Relaxed point defects in Ca3LaH8 (Pm-3m)

Each is one defect in a periodic cell, named by the atoms that it adds and removes. Nearby atoms may have rearranged, and its site needn't be the most stable one. Unless it was free, the lattice is the bulk crystal's, which may come from another functional.

One La vacancy (Ca12H32La3), relaxed in r2SCAN:
47
Lattice="5.4838 -5.4838 -5.4838 5.4838 5.4838 -5.4838 5.4838 5.4838 5.4838" pbc="T T T"
Ca 8.276 0 -8.276
H 6.861 -1.343 -6.861
H 6.861 1.343 -6.861
H 9.591 1.377 -6.827
La 5.484 0 -5.484
Ca 8.175 2.792 -5.484
H 4.107 -1.343 -4.107
H 6.861 -1.343 -4.107
H 4.107 1.343 -4.107
H 6.861 1.343 -4.107
H 9.591 1.377 -4.141
H 9.625 4.107 -4.107
H 12.311 4.107 -4.107
H 3.933 -3.933 -3.933
H 3.933 3.933 -3.933
H 7.035 3.933 -3.933
Ca 5.484 -2.792 -2.792
Ca 5.484 2.792 -2.792
Ca 8.175 5.484 -2.792
Ca 2.691 0 -2.691
Ca 8.276 0 -2.691
Ca 10.968 2.691 -2.691
H 1.551 -1.551 -1.551
H 1.551 1.551 -1.551
H 9.417 1.551 -1.551
H 4.141 -1.377 -1.377
H 6.827 -1.377 -1.377
H 4.141 1.377 -1.377
H 6.827 1.377 -1.377
H 9.591 4.141 -1.377
H 9.591 6.827 -1.377
H 4.107 4.107 -1.343
H 6.861 4.107 -1.343
H 6.861 6.861 -1.343
La 5.484 0 0
Ca 2.691 2.691 0
Ca 8.276 2.691 0
La 5.484 5.484 0
Ca 8.276 8.276 0
H 4.107 4.107 1.343
H 6.861 4.107 1.343
H 6.861 6.861 1.343
H 4.141 1.377 1.377
H 6.827 1.377 1.377
H 1.551 1.551 1.551
Ca 5.484 2.792 2.792
H 3.933 3.933 3.933
